Relaxed structures: amorphous As26Ge14S60

A learned potential made each cell by melting and quenching, and DFT then relaxed it at 0 K.

A cell of the glass, with its volume free (As26Ge14S60), relaxed in r2SCAN+rVV10:
100
Lattice="13.8941 0 0 0 13.8941 0 0 0 13.8941" pbc="T T T"
S 11.458 4.876 0.133
As 10.575 6.824 0.275
S 3.391 6.497 0.407
As 4.242 8.54 0.765
As 1.145 2.212 0.852
S 3.404 2.686 0.915
Ge 11.954 9.956 0.851
S 11.522 13.874 0.947
As 9.246 3.325 1.029
S 12.481 7.821 1.125
S 1.462 13.869 1.245
As 6.59 7.974 1.445
S 9.856 10.308 1.541
S 7.477 1.827 1.648
As 6.445 5.475 1.61
S 13.686 10.883 1.894
Ge 13.377 13.103 1.89
S 8.598 5.16 2.249
As 0.062 4.927 2.565
S 3.045 11.064 2.721
S 0.751 2.808 3
S 1.419 8.044 3.035
As 10.709 13.713 3.12
As 3.504 8.878 3.165
As 10.12 8.948 3.371
As 8.042 1.253 3.742
As 5.451 3.326 3.71
S 11.978 4.926 3.655
S 5.515 5.616 3.675
As 2.081 6.007 3.707
S 5.121 0.169 3.825
S 10.232 1.929 3.759
S 12.802 13.695 3.972
S 8.327 9.616 4.64
S 11.492 10.327 4.564
As 6.107 12.115 4.582
Ge 2.682 11.624 4.854
S 1.879 13.731 5.012
S 7.229 2.927 5.063
S 3.701 3.195 5.174
Ge 3.789 0.98 5.421
Ge 12.474 5.275 5.787
S 1.085 10.365 5.793
S 2.556 6.274 5.942
S 12.953 7.453 5.859
S 4.545 11.191 5.982
As 9.879 10.38 6.14
As 9.323 12.835 6.347
S 0.116 3.817 6.467
S 7.078 12.547 6.553
S 10.453 4.813 6.777
S 7.479 6.227 6.883
Ge 0.943 7.33 7.066
As 13.27 0.383 7.224
As 9.544 7.084 7.213
S 12.436 12.125 7.289
As 6.384 8.117 7.542
S 4.221 0.705 7.573
As 2.101 9.451 7.595
S 11.573 1.652 8.002
As 2.579 13.103 8.067
S 8.213 9.027 8.515
S 2.621 3.814 8.642
S 9.156 12.639 8.617
As 0.358 4.183 8.74
S 0.85 0.466 8.968
As 10.544 5.692 9.043
S 0.221 6.419 8.993
Ge 11.208 11.962 9.136
S 0.783 10.263 9.257
S 11.292 9.758 9.49
S 8.645 4.835 9.752
S 3.892 12.444 9.83
As 6.835 7.823 9.963
Ge 10.937 1.199 10.103
S 8.726 1.358 10.359
Ge 3.106 4.681 10.606
S 3.631 6.871 10.551
S 5.75 9.623 10.739
S 11.851 13.216 10.86
As 2.141 9.916 11.066
Ge 9.287 3.304 11.311
S 11.488 2.928 11.453
S 4.937 3.805 11.518
Ge 10.578 9.53 11.603
S 2.273 1.275 11.704
S 10.682 7.352 11.814
Ge 2.979 13.051 11.753
S 1.376 4.791 12.034
S 8.821 10.872 11.987
S 0.854 8.495 12.343
S 1.38 11.645 12.336
Ge 2.292 6.827 12.372
S 5.704 0.638 12.635
Ge 4.059 2.155 12.738
As 6.881 9.948 12.688
S 12.196 10.633 12.664
S 8.018 3.858 13.041
S 7.377 7.808 13.211
S 4.605 12.929 13.299

A cell of the glass, with its volume free (As26Ge14S60), relaxed in r2SCAN+rVV10:
100
Lattice="13.9185 0 0 0 13.9185 0 0 0 13.9185" pbc="T T T"
As 2.25 0.194 0.083
Ge 6.763 2.25 0.244
S 1.636 7.302 0.413
S 2.647 10.635 0.409
S 7.168 11.356 0.414
S 0.356 13.134 0.817
S 11.385 6.347 1.015
As 9.286 11.922 1.099
S 11.395 0.643 1.222
S 8.139 4.968 1.404
As 10.305 2.646 1.482
As 13.534 1.17 1.679
As 0.121 4.712 1.969
As 9.096 6.97 2.038
S 5.988 2.389 2.337
S 3.582 5.232 2.586
As 2.416 7.215 2.571
As 2.209 3.49 2.762
S 9.217 10.581 2.914
S 4.323 12.75 3.062
Ge 7.675 3.673 3.162
S 12.46 3.867 3.337
S 0.414 6.537 3.269
S 6.955 7.714 3.322
S 9.33 2.203 3.47
S 1.456 10.572 3.553
S 13.714 0.551 3.867
S 10.041 6.432 4.015
As 3.665 10.795 3.974
As 10.672 11.726 4.23
As 3.822 0.581 4.41
Ge 13.659 2.602 4.769
Ge 7.976 6.615 4.87
S 1.754 3.487 4.991
S 7.128 4.522 5.126
As 12.786 9.119 5.111
S 6.977 10.603 5.371
As 0.255 11.241 5.35
S 9.377 13.242 5.361
As 5.986 1.073 5.628
S 4.699 8.119 5.784
S 10.81 10.088 5.768
S 2.53 13.569 5.941
S 2.027 6.824 5.999
As 3.539 11.58 6.388
Ge 7.885 12.184 6.632
S 4.901 2.698 6.751
Ge 6.523 8.934 6.78
S 12.966 2.532 6.877
As 10.74 2.994 6.891
S 8.093 7.384 6.975
S 1.65 10.537 6.998
As 0.138 6.275 7.104
S 12.906 8.281 7.208
S 6.371 13.641 7.403
As 3.285 7.864 7.543
S 10.609 4.875 8.136
S 4.428 6.011 8.413
S 8.986 11.396 8.393
As 10.31 1.105 8.562
Ge 3.932 2.114 8.689
S 5.826 9.462 8.832
S 1.976 3.201 8.907
S 13.882 0.242 8.962
S 0.892 6.59 9.275
S 3.557 0.022 9.365
Ge 2.66 5.233 9.46
Ge 7.449 10.647 9.804
S 9.135 2.276 10.04
S 5.501 3.1 9.959
S 11.794 8.031 9.986
Ge 10.588 3.976 10.201
As 13.173 9.806 10.178
As 12.146 0.93 10.298
S 11.722 11.574 10.444
Ge 1.577 13.869 10.447
S 12.637 3.139 10.605
S 6.015 12.028 10.813
S 3.259 8.579 11.202
S 1.671 11.778 11.216
S 8.62 9.477 11.275
As 4.906 7.072 11.553
S 3.23 5.244 11.725
S 9.916 5.373 11.8
As 4.42 3.139 11.902
Ge 10.095 11.082 11.862
S 9.225 13.159 11.92
S 1.441 1.335 12.199
As 12.009 7.727 12.248
S 13.261 5.838 12.282
S 13.7 9.274 12.313
Ge 7.141 12.755 12.599
As 3.29 12.13 12.765
S 5.726 0.59 13.044
S 6.076 4.11 13.057
As 11.591 4.776 13.375
Ge 3.149 8.654 13.446
S 5.177 7.689 13.698
S 8.868 1.742 13.828
S 10.676 10.471 13.913

A cell of the glass, with its volume free (As26Ge14S60), relaxed in r2SCAN+rVV10:
100
Lattice="14.0143 0 0 0 14.0143 0 0 0 14.0143" pbc="T T T"
As 6.84 10.486 0.015
S 1.983 4.761 0.128
S 0.105 13.335 0.117
S 6.17 7.047 0.339
S 9.127 2.056 0.352
As 11.341 1.631 0.732
Ge 5.331 13.588 0.748
Ge 11.336 5.076 1.197
S 9.186 5.637 1.332
S 3.193 9.147 1.295
As 3.754 4.314 1.421
S 12.83 6.722 1.414
S 6.869 12.184 1.529
Ge 4.792 7.69 1.939
S 10.79 13.877 2.105
S 0.837 1.654 2.197
As 0.87 13.443 2.197
S 4.126 0.613 2.291
S 11.758 3.246 2.358
S 10.136 8.691 2.856
S 3.912 5.953 2.973
Ge 12.232 8.019 3.11
As 5.411 2.238 3.188
S 13.896 9.513 3.253
S 6.069 8.8 3.45
As 12.511 13.204 3.374
S 6.671 0.695 4.315
S 9.172 11.743 4.278
As 0.637 2.003 4.429
S 8.756 3.785 4.358
As 4.497 10.057 4.506
S 12.647 0.969 4.729
S 3.888 2.812 4.809
As 0.711 8.09 4.882
As 9.458 9.538 4.878
S 12.706 7.004 5.031
S 1.626 0.173 5.256
Ge 7.839 2.124 5.518
S 6.179 11.195 5.522
As 10.971 12.229 5.473
As 10.605 3.211 5.589
As 3.723 0.851 5.889
S 11.396 10.069 5.932
S 3.952 8.418 6.058
S 9.723 1.16 6.169
S 7.622 6.298 6.295
S 0.563 9.421 6.738
S 2.96 11.748 6.935
S 6.746 2.942 7.278
Ge 5.146 11.901 7.368
As 6.89 8.035 7.536
S 10.285 4.271 7.554
S 13.834 5.166 7.554
As 2.702 9.525 7.59
S 13.1 1.975 7.668
Ge 8.102 4.673 7.755
S 6.187 13.801 7.851
S 3.319 3.827 8.043
As 13.12 13.727 8.025
As 2.885 1.617 8.153
As 12.728 6.967 8.362
S 10.99 13.158 8.734
S 5.429 6.978 8.919
S 5.753 10.456 8.938
Ge 1.494 4.74 8.987
S 8.432 8.153 9.21
As 4.983 0.856 9.454
S 2.245 6.781 9.513
Ge 13.449 2.081 9.885
S 11.313 6.111 9.887
As 0.466 8.068 9.938
S 7.851 4.749 9.975
S 0.164 13.986 10.013
S 11.415 9.747 10.31
S 3.785 13.177 10.425
As 7.077 6.846 10.462
Ge 10.627 0.187 10.657
S 0.771 3.609 10.789
Ge 5.08 11.386 10.849
S 11.503 2.221 10.931
S 8.476 0.736 10.987
Ge 11.636 7.725 11.38
S 0.492 11.157 11.654
S 3.862 9.74 11.765
Ge 12.282 11.021 11.898
S 4.411 5.154 11.979
S 13.778 7.369 11.979
S 7.043 11.489 12.009
S 11.15 12.889 12.398
As 2.692 6.37 12.791
S 9.937 7.837 12.802
S 11.401 4.68 13.024
As 9.327 5.622 13.079
As 8.336 0.205 13.22
S 6.21 1.04 13.322
As 5.655 4.881 13.808
Ge 4.37 10.364 13.856
As 0.509 11.079 13.902
S 3.595 12.464 13.92
S 12.403 10.24 14

A cell of the glass, with its volume free (As26Ge14S60), relaxed in r2SCAN+rVV10:
100
Lattice="13.9885 0 0 0 13.9885 0 0 0 13.9885" pbc="T T T"
S 3.901 11.833 0.086
S 12.351 3.393 0.369
As 9.848 6.5 0.365
As 8.89 1.626 0.721
Ge 4.918 9.919 0.736
S 13.138 11.803 0.723
S 1.884 0.066 0.815
S 11.975 7.076 0.881
S 6.674 6.611 0.963
S 3.286 8.438 1.141
As 7.048 13.255 1.071
S 6.718 1.525 1.322
As 1.774 10.173 1.359
S 2.914 3.431 1.743
As 1.169 1.905 1.905
As 10.257 12.223 2.025
As 3.57 13.055 1.987
As 8.481 7.218 2.326
S 0.306 8.897 2.59
S 6.123 10.023 2.584
S 10.642 9.993 2.607
Ge 12.786 10.551 2.585
S 12.072 0.885 2.651
S 8.325 12.866 2.979
S 2.526 11.417 3.156
S 8.743 5.22 3.312
As 10.971 2.781 3.384
Ge 3.025 3.151 3.916
As 4.504 9.015 3.909
S 1.646 1.383 4.081
As 11.335 13.243 4.052
S 13.215 11.996 4.222
S 5.252 6.864 4.263
S 5.103 2.76 4.576
S 12.496 3.744 4.829
S 9.744 1.99 5.143
S 2.309 4.868 5.145
S 4.041 13.411 5.543
As 9.159 5.693 5.564
As 13.604 7.355 5.649
S 5.491 10.145 5.645
S 8.434 7.832 5.763
S 11.544 8.18 5.812
As 0.745 9.601 6.035
Ge 6.448 6.875 6.148
Ge 4.456 1.503 6.276
Ge 11.569 2.425 6.378
S 2.473 8.148 6.384
S 7.271 4.85 6.531
S 13.027 0.745 6.731
S 10.679 11.466 6.687
As 1.305 3.657 6.769
As 5.78 12.838 6.893
Ge 4.236 9.221 7.243
S 6.206 1.017 7.544
Ge 11.631 9.624 7.566
S 2.889 2.251 7.662
S 13.551 6.398 7.712
As 8.839 12.158 7.81
S 5.441 7.512 8.038
S 13.775 10.071 8.037
S 7.71 10.216 8.1
As 1.686 5.672 8.236
S 10.835 3.248 8.295
S 3.33 10.562 8.726
As 12.418 -0.001 8.795
As 4.239 12.647 8.846
S 10.705 8.805 9.438
S 4.818 4.384 9.497
S 0.557 13.751 9.57
As 12.373 2.323 9.724
S 9.469 12.129 9.98
As 8.831 9.949 10.056
S 1.064 4.622 10.157
S 5.797 12.305 10.425
S 13.886 7.966 10.97
S 6.8 1.676 11.104
Ge 4.92 2.833 11.116
S 6.964 6.635 11.219
S 3.57 1.067 11.298
S 10.969 1.586 11.34
Ge 4.903 5.766 11.257
S 3.383 7.407 11.295
S 12.273 11.841 11.408
Ge 1.386 6.38 11.468
S 1.601 11.026 11.485
S 11.613 5.258 11.671
As 0.272 12.88 11.683
As 5.508 13.986 11.944
As 0.611 9.378 12.619
Ge 10.88 3.381 12.657
S 4.63 4.241 12.85
S 6.028 9.674 12.831
Ge 7.173 7.778 13.125
As 12.334 10.393 13.093
S 9.304 8.394 13.198
S 8.744 3.405 13.341
S 8.618 13.643 13.467
Ge 12.822 5.454 13.575
S 1.051 5.658 13.565

A cell of the glass, with its volume free (As26Ge14S60), relaxed in r2SCAN+rVV10:
100
Lattice="14.0118 0 0 0 14.0118 0 0 0 14.0118" pbc="T T T"
S 11.502 9.142 0.067
S 4.294 8.442 0.28
S 1.093 10.512 0.295
S 3.964 5.208 0.479
S 0.749 7.142 0.502
S 12.586 12.58 0.935
As 0.172 2.219 1.233
Ge 2.844 7.024 1.231
As 0.85 12.589 1.216
Ge 8.041 13.684 1.404
S 2.358 2.369 1.847
S 13.228 4.12 2.155
S 6.773 3.924 2.288
Ge 11.547 9.006 2.302
S 6.32 12.841 2.499
S 10.927 6.892 2.59
S 9.651 0.427 2.726
As 5.426 2.234 2.701
As 0.21 7.08 2.714
S 7.399 8.025 3.129
S 13.589 9.276 3.157
S 10.156 10.445 3.274
S 2.405 7.216 3.386
As 8.768 3.921 3.474
S 12.589 1.579 4.138
As 2.231 2.338 4.11
As 6.256 0.346 4.167
S 2.632 0.067 4.414
As 13.229 3.722 4.406
As 5.652 7.476 4.393
S 4.259 3.193 4.466
Ge 8.847 9.098 4.494
As 8.651 0.425 4.734
Ge 11.375 6.698 4.803
S 4.375 11.321 4.879
S 11.171 4.485 5.077
S 8.317 2.718 5.233
As 13.645 7.386 5.618
Ge 5.732 9.672 5.66
S 7.773 10.634 5.667
S 6.604 6.003 5.803
S 13.372 12.755 5.766
S 9.803 7.748 6.002
Ge 1.355 13.698 6.186
As 12.53 0.785 6.285
S 13.309 9.479 6.359
Ge 4.352 11.86 7.045
S 0.519 1.562 7.098
As 4.756 5.503 7.073
S 13.496 6.07 7.434
S 5.88 13.47 7.593
S 4.91 9.833 7.795
S 2.337 12.469 7.783
S 5.482 3.523 7.911
S 9.175 0.158 8.189
S 8.702 5.094 8.648
S 2.058 7.841 8.619
As 13.342 9.47 8.613
S 11.261 10.426 8.751
As 12.168 7.24 8.855
S 5.434 6.634 8.985
Ge 7.529 12.869 9.01
S 11.288 2.848 9.053
S 7.96 10.696 9.054
S 1.85 4.297 9.193
Ge 6.607 4.798 9.376
S 12.609 13.54 9.566
Ge 10.772 0.753 9.669
As 9.334 3.443 10.042
Ge 1.279 6.267 10.014
As 3.42 8.646 10.286
As 1.298 2.473 10.496
As 11.46 11.785 10.514
S 13.166 6.463 10.721
S 2.341 10.521 10.82
S 9.547 8.473 10.978
S 6.836 13.684 10.973
S 3.366 13.802 10.966
As 8.477 10.46 11.251
As 4.256 11.722 11.262
S 6.461 3.954 11.461
As 7.624 7.412 11.517
S 13.268 10.904 11.501
S 13.46 2.957 11.697
S 9.996 4.828 11.754
S 2.436 7.112 11.798
S 10.341 0.907 11.871
S 6.66 9.363 12.153
S 2.633 2.868 12.32
Ge 8.43 13.951 12.487
As 8.157 4.416 13.032
As 4.745 6.662 12.987
As 3.452 0.117 13.218
As 0.805 3.794 13.318
S 1.161 13.884 13.389
S 4.264 11.979 13.499
S 7.828 6.577 13.647
Ge 12.976 10.762 13.721
S 7.392 1.263 13.935
S 8.895 12.26 13.885

A cell of the glass, with its volume free (As26Ge14S60), relaxed in r2SCAN+rVV10:
100
Lattice="14.0435 0 0 0 14.0435 0 0 0 14.0435" pbc="T T T"
S 4.704 9.81 0.074
S 8.893 2.184 1.045
S 12.039 4.213 1.332
As 4.16 3.298 1.352
As 8.837 5.924 1.412
S 11.974 0.047 1.612
As 5.263 6.423 1.562
As 1.068 11.245 1.627
S 12.899 7.738 1.887
S 7.234 7.447 1.965
S 5.972 4.372 2.272
Ge 10.092 0.908 2.442
As 2.427 8.144 2.524
S 4.025 1.365 2.558
S 1.42 13.274 2.597
Ge 12.003 5.925 2.836
S 2.839 10.352 2.822
S 13.378 10.87 3.025
S 9.054 13.081 3.08
As 12.973 1.17 3.308
S 9.889 6.312 3.398
S 4.333 7.319 3.436
S 5.765 12.542 3.79
S 11.014 2.2 3.983
S 7.209 1.957 4.296
As 1.089 5.726 4.286
S 1.181 7.98 4.4
As 0.495 12.237 4.441
Ge 4.976 1.981 4.485
S 8.539 9.86 4.518
Ge 7.498 13.778 4.496
S 12.924 5.45 4.802
S 4.075 3.975 4.902
S 12.934 13.689 5.03
As 4.142 12.689 5.335
S 1.065 2.281 5.543
S 7.29 6.634 5.753
Ge 7.252 8.829 6.031
S 5.115 9.463 6.134
S 11.846 9.57 6.113
S 4.55 0.683 6.268
Ge 9.76 10.395 6.317
S 1.841 5.6 6.413
S 10.021 12.621 6.512
As 2.685 3.506 6.636
S 8.114 13.316 6.657
S 11.618 1.852 7.184
As 5.286 11.449 7.226
Ge 13.868 1.886 7.372
S 6.2 3.902 7.506
As 6.149 6.123 7.677
S 8.41 9.51 7.863
S 9.44 4.781 8.138
Ge 12.464 8.941 8.17
S 3.25 11.382 8.246
S 0.641 9.054 8.296
S 0.636 0.102 8.439
S 0.09 3.686 8.686
S 12.316 6.787 8.682
As 7.917 3.28 8.874
As 0.555 6.894 9.001
As 8.195 6.32 9.246
As 10.972 1.83 9.323
S 3.851 7.981 9.451
S 11.473 10.298 9.635
S 11.157 13.597 9.66
Ge 3.788 10.146 10.005
S 5.321 0.65 10.347
As 12.977 2.917 10.449
Ge 0.429 0.973 10.512
S 7.46 4.672 10.617
S 5.815 10.875 10.663
As 3.388 13.794 11.085
S 2.381 1.782 11.211
As 10.635 8.895 11.201
S 0.697 7.084 11.301
Ge 4.197 7.344 11.578
S 2.246 10.411 11.589
As 1.505 5.006 11.701
As 9.35 11.088 11.691
S 8.04 1.733 11.814
S 3.79 5.186 11.837
Ge 11.821 13.58 11.765
As 6.794 13.873 11.822
S 14.021 13.342 11.938
S 6.404 7.5 12.004
Ge 6.248 9.681 12.522
S 12.405 9.043 12.618
S 11.329 1.543 12.664
S 10.946 11.953 13.026
As 2.906 8.878 13.099
S 3.801 13.234 13.251
As 9.304 0.784 13.382
As 12.758 5.011 13.421
S 5.043 2.434 13.497
S 8.051 10.539 13.487
S 0.941 5.177 13.897
Ge 11.96 7.3 13.945
As 5.595 0.309 13.981
S 9.738 7.456 14.004
